Relaxed structures: amorphous Y83Sr17 oxynitride with 48% N

A learned potential made each cell by melting and quenching, and DFT then relaxed it at 0 K.

A cell of the glass, with its volume free (N26O29Sr8Y40), relaxed in r2SCAN+rVV10:
103
Lattice="11.9368 0 0 0 11.9368 0 0 0 11.9368" pbc="T T T"
O 11.621 0.295 0.233
N 5.534 9.764 0.235
Y 7.501 5.449 0.59
Y 4.226 6.213 0.594
Y 2.686 9.091 0.586
Y 10.503 2.031 0.934
O 10.86 4.126 0.856
Y 1.152 4.212 0.875
O 9.481 10.009 0.92
Y 4.196 2.989 1.048
O 8.372 1.602 1.183
N 6.227 3.671 1.244
Y 1.653 0.65 1.269
Sr 10.723 6.624 1.326
N 4.018 0.792 1.618
N 0.711 8.401 1.585
O 6.196 6.551 1.97
O 3.736 7.919 2.181
N 3.253 4.871 2.322
Y 5.832 8.636 2.339
O 8.83 4.973 2.387
N 0.867 2.435 2.458
Sr 8.764 11.686 2.557
Y 7.653 3.007 2.946
O 0.676 11.338 2.907
O 0.454 5.46 3.032
Y 11.264 9.464 3.025
Y 1.842 7.145 3.197
O 6.958 10.265 3.212
Y 5.362 11.804 3.184
N 9.767 2.075 3.593
Y 5.018 5.567 3.709
Y 10.688 4.143 3.751
N 9.65 8.025 3.805
O 6.971 1.146 3.933
Y 2.001 3.748 4.001
Y 8.165 6.245 3.97
Y 11.759 1.175 4.152
O 6.51 7.652 4.445
Y 1.993 10.591 4.497
N 0.792 8.583 4.749
O 9.738 11.146 4.747
N 6.655 4.368 4.766
N 4.128 11.083 4.799
Y 8.227 9.382 4.945
O 0.197 3.159 5.228
N 9.678 5.385 5.421
N 3.784 6.378 5.46
Sr 5.549 2.094 5.577
N 3.289 2.978 5.64
Y 10.791 7.362 5.609
Y 8.661 0.997 5.699
N 0.882 11.887 5.824
Y 5.589 7.559 6.487
O 6.733 9.393 6.629
Sr 2.224 7.799 6.718
Y 2.179 1.416 6.835
Y 4.23 4.589 6.802
Y 7.89 4.586 6.782
Y 4.997 10.792 6.765
N 9.762 8.89 6.942
Y 11.247 10.674 6.94
N 6.838 0.26 7.008
O 9.057 2.74 7.069
Sr 11.339 4.07 7.319
O 9.682 0.036 7.671
O 5.895 3.181 7.746
N 6.419 6.104 7.881
O 0.719 6.579 8.02
O 4.105 8.989 8.024
Y 8.074 10.315 8.078
N 3.666 0.251 8.23
O 1.112 2.272 8.557
Y 5.667 1.211 8.747
O 3.199 4.632 8.69
O 9.644 5.563 8.653
Y 8.862 1.578 8.918
Sr 10.904 7.771 8.998
N 0.24 10.395 9.056
Y 2.45 10.43 9.2
Y 7.909 6.729 9.499
Sr 5.509 4.569 9.741
N 7.554 8.946 9.784
Y 2.835 2.793 9.919
Y 1.994 6.078 9.86
Y 0.138 0.988 10.087
N 7.32 0.292 10.187
Y 5.251 8.422 10.16
N 10.326 2.265 10.392
O 7.833 4.089 10.629
Y 10.192 4.548 10.617
N 4.835 2.12 10.799
N 3.222 7.651 10.946
O 0.273 5.572 11.005
O 6.05 6.52 11.049
O 3.127 4.594 11.412
O 9.186 6.45 11.408
N 2.442 11.026 11.355
O 1.506 2.295 11.54
Y 7.71 10.325 11.482
Y 7.098 2.246 11.572
Sr 11.506 9.995 11.612
Y 4.526 11.827 11.613

A cell of the glass, with its volume free (N25O26Sr8Y37), relaxed in r2SCAN+rVV10:
96
Lattice="11.7468 0 0 0 11.7468 0 0 0 11.7468" pbc="T T T"
Sr 2.449 2.157 0.015
O 6.088 2.666 0.034
N 0.036 2.974 0.304
N 5.426 6.908 0.298
Y 11.081 0.838 0.574
Sr 8.347 3.295 0.744
O 6.44 10.315 0.694
Y 3.213 6.67 0.99
N 1.141 11.36 1.317
Y 11.057 7.691 1.372
O 3.563 8.949 1.396
N 9.013 0.896 1.471
N 4.354 0.72 1.605
Sr 8.615 10.113 1.616
N 8.709 7.418 1.777
O 0.073 5.601 2.031
Y 4.827 2.822 2.064
Y 6.619 6.767 2.183
O 6.426 4.475 2.402
Y 5.046 10.176 2.479
O 2.593 2.936 2.591
Y 0.401 3.407 2.732
Y 2.474 0.65 2.763
N 0.136 8.571 3.195
O 2.868 6.524 3.256
Y 2.326 8.731 3.289
Y 9.219 1.233 3.65
N 6.035 8.447 3.573
N 11.515 1.427 3.689
Y 11.678 10.835 3.658
N 3.278 10.704 3.86
O 9.545 10.624 3.993
Y 0.588 6.379 4.07
O 5.125 2.516 4.23
Sr 8.72 8.228 4.314
Y 6.689 3.998 4.551
N 8.742 3.212 4.681
Sr 3.194 4.27 4.917
N 0.615 4.291 5.001
Y 4.642 7.61 5.158
O 5.294 5.499 5.311
N 10.654 6.993 5.633
N 2.426 8.347 5.631
O 7.916 0.552 5.652
Y 5.773 0.901 5.672
Y 9.799 4.93 5.684
Y 2.775 10.548 5.908
N 0.438 10.918 5.896
Y 0.159 2.019 6.015
Y 9.507 10.837 6.252
Y 0.229 8.58 6.428
O 7.975 9.29 6.493
Y 8.624 2.314 6.932
O 6.343 2.593 6.942
N 4.72 11.189 6.882
N 8.094 5.559 7.162
O 10.271 0.907 7.274
N 5.221 7.758 7.32
N 10.567 3.736 7.432
O 2.894 5.047 7.359
Y 0.642 5.243 7.4
Y 5.867 5.651 7.438
Y 6.228 9.679 7.734
Y 8.91 7.779 7.846
N 1.387 1.706 8.077
O 0.78 7.276 8.102
N 10.451 9.552 8.066
Y 0.158 11.315 8.338
Sr 3.016 7.668 8.361
Sr 3.368 0.019 8.834
Y 3.035 3.687 9.046
Y 8.998 4.768 9.039
O 5.239 4.371 9.117
Y 6.273 2.271 9.159
O 8.446 2.608 9.201
Y 11.352 2.508 9.255
O 0.928 4.331 9.423
O 1.552 9.965 9.407
O 6.608 0.128 9.513
N 7.398 8.652 9.603
N 10.021 6.647 9.685
Y 11.54 8.292 9.842
O 4.134 1.872 9.967
Sr 8.833 10.86 9.981
O 10.954 0.482 10.148
O 4.124 10.423 10.679
O 7.757 5.119 10.909
Y 5.634 8.874 11.029
Y 8.47 7.269 11.14
Y 5.543 4.829 11.196
Y 0.764 5.104 11.441
Y 5.538 0.396 11.507
N 3.094 4.661 11.504
O 10.103 9.126 11.526
N 1.273 7.576 11.645
Y 2.145 9.853 11.665

A cell of the glass, with its volume free (N26O29Sr8Y40), relaxed in r2SCAN+rVV10:
103
Lattice="12.1325 0 0 0 12.1325 0 0 0 12.1325" pbc="T T T"
O 9.246 9.489 0.133
N 10.244 3.655 0.339
N 11.51 6.372 0.287
Y 7.011 8.671 0.38
Y 5.128 12.015 0.433
O 7.332 1.191 0.536
O 3.179 10.694 0.569
N 2.759 6.929 0.802
Y 8.632 11.481 0.78
O 5.824 5.439 0.877
N 1.442 4.05 0.969
Y 6.276 3.127 1.21
N 4.381 1.847 1.353
Y 10.142 7.892 1.393
Y 11.487 4.684 1.847
Y 3.297 8.885 1.817
Sr 0.603 11.068 1.827
N 5.491 8.951 2.103
O 8.08 7.607 2.181
Y 1.958 2.404 2.428
Y 2.551 5.576 2.627
Y 6.033 6.785 2.735
N 10.98 9.5 2.844
O 7.808 11.267 2.783
O 10.485 5.966 3.361
O 2.017 9.782 3.36
N 1.027 0.681 3.527
Y 4.715 1.636 3.552
N 6.419 3.023 3.706
Y 6.109 10.343 3.728
O 0.304 3.695 3.834
N 3.331 3.324 3.89
N 4.152 6.418 3.869
O 1.249 6.699 3.981
Sr 8.636 4.332 4.118
Y 9.427 10.558 4.138
Sr 8.929 7.502 4.488
Y 0.338 8.738 4.451
O 7.008 5.994 4.713
O 4.659 11.773 4.692
Y 5 4.619 4.931
Y 2.261 11.578 4.933
Sr 11.151 1.709 5.03
O 7.583 9.515 5.001
Y 11.887 5.467 5.107
Y 1.95 3.054 5.626
Y 2.941 6.958 5.689
O 10.421 9.032 5.774
N 9.602 11.842 5.904
Y 7 2.228 5.961
N 9.057 2.814 6.136
O 9.801 5.833 6.181
N 1.187 10.037 6.178
N 2.758 4.917 6.514
N 2.322 1.12 6.697
N 0.623 7.052 6.739
O 12.06 3.721 6.79
Y 11.352 10.775 6.929
N 5.977 4.046 7.015
Y 7.101 6.193 7.013
Y 8.045 10.064 7.092
N 4.932 6.991 7.242
Y 10.659 7.497 7.484
Sr 4.434 12.11 7.497
Y 9.915 4.16 7.702
O 8.352 8.013 7.73
Y 9.179 0.94 7.831
N 6.831 1.187 8
Y 1.435 8.796 8.045
O 6.115 10.288 8.132
O 11.344 0.52 8.23
Y 4.196 5.101 8.174
Y 1.025 5.17 8.261
Y 1.08 1.583 8.542
Y 5.03 8.543 8.828
N 11.53 9.371 8.8
O 7.972 5.198 8.892
O 3.227 9.752 8.913
Y 6.808 3.208 9.042
O 11.061 5.775 8.988
N 8.884 11.145 9.062
O 9.26 2.703 9.323
O 2.641 6.352 9.661
Y 6.749 11.689 9.692
N 1.331 3.5 9.773
Sr 9.2 8.738 10.004
Y 11.141 11.4 10.078
O 5.002 4.446 10.157
N 1.04 0.238 10.429
N 4.573 0.298 10.466
Y 2.794 11.091 10.594
N 5.811 7.677 10.781
Y 7.033 5.698 10.904
Sr 3.472 2.635 11.041
Y 10.18 5.393 11.014
O 7.258 3.552 11.309
Y 8.968 2.218 11.475
Y 4.241 6.306 11.453
Sr 0.121 2.291 11.624
Y 1.304 5.785 11.594
O 8.685 6.867 11.562
O 6.835 10.743 11.782
O 10.3 0.403 11.867

A cell of the glass, with its volume free (N25O26Sr8Y37), relaxed in r2SCAN+rVV10:
96
Lattice="11.9016 0 0 0 11.9016 0 0 0 11.9016" pbc="T T T"
N 4.61 4.322 0.193
Y 2.877 10.412 0.336
N 8.032 6.623 0.438
O 4.947 9.816 0.399
O 10.793 3.997 0.673
Y 3.266 2.645 1.052
Y 3.441 7.012 1.14
Sr 11.749 1.807 1.175
Y 6.529 8.143 1.214
Sr 0.031 8.653 1.176
Y 5.948 11.586 1.198
Y 0.748 5.079 1.444
Y 9.306 10.897 1.501
O 7.625 3.604 1.68
Y 9.331 5.267 1.753
O 2.372 8.907 1.934
Y 5.709 4.578 2.087
N 7.36 10.049 2.214
N 9.722 1.113 2.363
O 1.422 3.003 2.431
N 5.359 6.739 2.443
N 11.201 6.476 2.536
O 2.385 5.71 2.819
O 10.748 10.066 2.878
O 4.305 3.103 3.023
O 6.183 0.798 3.157
Y 8.016 2.233 3.361
O 9.014 4.352 3.885
Sr 9.707 8.092 3.965
Y 2.535 3.883 4.07
Sr 3.303 9.639 4.051
Y 1.026 6.785 4.296
Y 6.929 10.896 4.296
Y 10.673 0.03 4.366
Y 4.984 1.814 4.829
Sr 5.214 7.206 4.774
Y 10.853 3.675 4.994
O 5.496 9.503 5.083
O 0.792 4.831 5.312
N 8.729 11.689 5.295
N 6.814 2.873 5.362
N 2.718 7.623 5.537
O 11.48 7.87 5.51
N 11.639 1.795 5.689
Y 7.855 4.863 5.677
O 11.764 10.827 5.963
O 5.878 0.219 6.086
N 3.376 3.091 6.065
O 8.447 7.195 6.077
N 2.752 10.801 6.108
Y 1.378 0.479 6.53
O 5.829 5.684 6.578
Y 1.097 9.118 6.597
Y 7.65 1.211 6.809
N 9.608 3.946 6.87
Sr 9.699 9.979 6.987
Y 4.711 10.44 7.013
Y 1.633 4.028 7.22
Sr 10.611 6.566 7.411
Y 3.726 6.708 7.481
Y 5.127 3.672 7.627
Y 7.001 7.416 7.808
Y 10.819 1.773 8.097
N 4.901 8.398 8.084
O 9.31 0.098 8.287
N 11.651 8.761 8.409
N 6.745 2.482 8.622
N 1.913 5.804 8.554
O 0.707 0.293 8.677
O 0.723 2.947 8.798
Y 8.483 3.929 8.833
O 4.779 5.307 9.106
O 5.027 11.287 9.106
O 3.686 2.65 9.218
N 7.889 6.022 9.26
N 7.615 9.039 9.415
Y 11.777 10.424 9.825
N 10.006 2.803 9.919
Y 0.97 7.367 9.92
Y 2.082 1.503 9.989
O 10.907 6.267 10.032
Y 5.421 9.273 10.028
Y 5.452 1.244 10.055
Y 8.403 11.034 10.064
Y 11.59 4.199 10.412
Y 3.061 4.724 10.361
Y 9.063 7.503 10.53
Y 6.188 5.666 10.812
N 1.464 9.475 10.941
N 7.123 0.383 11.441
O 1.569 3.111 11.449
O 5.1 7.394 11.383
N 10.045 10.173 11.354
N 1.775 6.159 11.719
N 3.488 0.725 11.841
Sr 8.645 2.271 11.894

A cell of the glass, with its volume free (N26O29Sr8Y40), relaxed in r2SCAN+rVV10:
103
Lattice="11.9403 0 0 0 11.9403 0 0 0 11.9403" pbc="T T T"
Sr 3.308 8.663 0.011
Y 6.747 8.287 0.051
Y 0.863 4.922 0.157
Y 9.341 5.224 0.511
N 11.237 6.51 0.737
Y 4.662 5.476 0.946
N 0.354 9.577 0.908
Y 7.093 2.932 0.983
O 8.567 9.283 1.047
N 2.511 6.377 1.065
N 0.178 0.781 1.52
N 9.492 2.947 1.601
N 4.147 3.312 1.617
Y 2.31 1.909 1.737
O 7.481 5.075 1.907
Sr 4.772 11.487 1.889
N 0.939 3.716 2.03
Y 0.79 7.636 2.021
Sr 10.263 11.001 2.02
O 5.94 7.885 2.119
O 7.166 11.436 2.141
O 3.087 9.516 2.392
Y 1.429 10.917 2.747
Y 11.302 2.494 2.886
O 6.748 2.246 2.995
Y 2.442 4.95 3.122
Y 7.558 9.396 3.085
O 4.595 5.653 3.179
N 2.855 0.629 3.539
Y 6.695 6.231 3.624
Y 4.023 7.877 3.588
Y 8.553 3.679 3.747
Y 5.042 3.205 3.979
O 0.035 9.938 3.994
Y 7.371 0.452 4.132
O 8.968 10.801 4.082
N 1.965 6.921 4.195
O 5.869 10.37 4.449
O 10.083 5.04 4.58
N 7.889 7.801 4.682
O 11.845 2.352 5.023
N 8.775 1.934 5.089
N 6.787 4.443 5.063
Y 1.932 1.794 5.218
N 2.904 3.797 5.181
Y 1.163 8.684 5.344
N 4.853 7.304 5.703
Y 4.373 11.403 5.74
N 5.485 1.571 5.783
Y 9.554 6.773 5.807
Y 10.142 10.095 5.833
Sr 0.04 4.654 5.897
Y 3.115 5.911 6.219
Y 6.534 8.878 6.19
N 11.263 8.113 6.279
O 2.591 10.058 6.284
Y 10.368 1.578 6.637
Y 7.344 2.65 6.569
Y 6.212 5.727 6.879
N 8.409 9.727 7.216
N 11.084 11.553 7.208
O 2.38 1.402 7.345
Y 4.161 2.678 7.345
N 5.312 10.531 7.514
O 11.172 3.338 7.726
N 4.429 4.878 7.866
Sr 1.372 11.236 8.019
N 9.908 6.304 8.059
N 2.032 6.728 8.113
Sr 3.771 8.739 8.084
Y 7.27 11.292 8.143
N 8.459 1.377 8.301
O 7.42 4.257 8.278
O 6.71 7.308 8.286
Y 11.763 7.534 8.365
Y 8.642 8.25 8.942
Y 9.744 4.338 9.012
O 4.926 1.913 9.206
Sr 0.949 2.633 9.197
Y 10.153 11.259 9.326
Y 3.379 5.664 9.587
N 10.765 9.115 9.693
Y 7.069 2.42 9.755
Y 6.81 5.689 10.02
O 7.787 10.213 10
O 0.017 0.576 10.093
O 2.54 10.177 10.052
Sr 4.578 11.489 10.073
O 2.496 3.937 10.598
O 11.248 3.802 10.763
O 8.351 3.868 10.895
O 5.01 6.931 10.971
N 8.342 6.942 11.056
O 5.644 4.216 11.212
Y 4.238 2.54 11.305
Y 1.101 11.245 11.469
N 6.339 1.279 11.573
O 9.626 11.924 11.581
Y 10.622 1.872 11.824
Y 10.378 8.427 11.79
O 3.006 0.633 11.928
O 5.458 10.074 11.876
Y 7.543 11.375 11.917

A cell of the glass, with its volume free (N27O29Sr8Y41), relaxed in r2SCAN+rVV10:
105
Lattice="12.1352 0 0 0 12.1352 0 0 0 12.1352" pbc="T T T"
Y 7.494 6.962 0.004
Y 3.396 0.584 0.27
Y 9.844 4.455 0.298
N 0.003 5.024 0.387
Y 4.948 9.649 0.478
Sr 6.43 3.15 0.611
O 3.716 4.069 0.816
Y 4.158 6.235 0.972
O 1.64 1.729 1.085
Y 11.431 7.121 1.138
Y 1.981 9.141 1.114
Y 11.031 10.502 1.113
Y 9.571 1.29 1.321
N 9.202 6.273 1.423
Y 1.715 3.927 1.535
N 6.714 8.71 1.463
N 3.429 10.932 1.659
O 8.795 3.344 1.998
N 8.765 11.43 2.146
O 10.447 8.711 2.222
O 3.719 8.122 2.337
O 5.684 2.235 2.625
O 5.692 5.64 2.643
O 0.831 7.726 2.605
O 2.69 5.36 2.876
Y 8.521 9.08 2.87
N 12.102 10.902 2.943
Y 0.981 0.761 3.011
Y 7.919 5.498 3.118
O 10.996 1.574 3.163
Y 6.738 0.554 3.406
Y 4.338 3.779 3.414
Y 5.695 7.803 3.354
O 2.374 2.657 3.584
Y 3.456 10.498 3.889
Y 2.461 7.255 4.039
Y 11.763 8.948 4.094
N 7.662 7.431 4.215
Y 10.159 11.798 4.216
Y 9.501 2.904 4.317
O 5.077 11.914 4.563
O 2.182 12.066 4.671
O 9.706 9.715 4.797
N 8.358 1.018 4.87
O 7.832 4.197 4.862
Sr 1.108 4.12 5.02
O 4.576 8.746 4.981
N 1.591 9.082 5.303
O 4.637 3.4 5.577
Y 3.441 1.355 5.705
N 10.944 3.536 5.898
N 2.291 6.131 5.929
O 11.034 7.291 5.942
O 11.569 11.994 6.021
Y 8.778 7.875 6.06
Y 6.382 4.471 6.495
Sr 5.795 10.591 6.472
Y 1.37 10.921 6.549
O 1.704 2.403 6.829
Y 4.23 7.547 6.931
Y 7.753 1.507 7.074
Y 11.563 1.771 7.074
Y 10.566 5.426 7.097
Y 0.923 7.587 7.069
O 8.113 9.468 7.295
N 3.244 12.031 7.427
N 8.581 6.14 7.603
Sr 9.966 10.85 7.578
Sr 2.897 4.67 7.746
O 5.342 5.831 7.94
O 9.619 1.152 7.961
O 6.86 12.022 8.16
N 6.846 3.19 8.27
N 5.169 8.999 8.298
N 0.779 9.543 8.556
N 2.864 7.098 8.711
N 11.9 6.273 8.843
Y 2.125 1.256 8.869
O 12.07 0.718 9.095
Y 7.071 9.778 9.19
Y 7.378 5.288 9.254
Sr 3.443 10.349 9.376
Sr 9.795 7.677 9.616
Y 4.801 7.331 9.897
N 1.805 3.241 9.963
Y 6.281 0.894 10.079
Y 1.339 7.738 10.123
Y 9.749 1.011 10.167
O 7.3 7.831 10.164
N 9.39 10.643 10.153
Y 0.01 10.791 10.249
Y 0.071 4.551 10.265
Sr 4.068 3.92 10.6
O 10.755 2.966 10.804
O 8.888 5.552 10.816
N 2.017 12.056 10.808
N 5.923 10.954 11.036
O 4.823 1.861 11.281
Y 0.472 1.62 11.391
N 5.692 5.739 11.458
N 7.981 1.178 11.619
N 3.375 8.174 11.616
N 0.111 8.932 11.887
Y 7.992 11.033 12.005
N 10.987 0.292 12.058
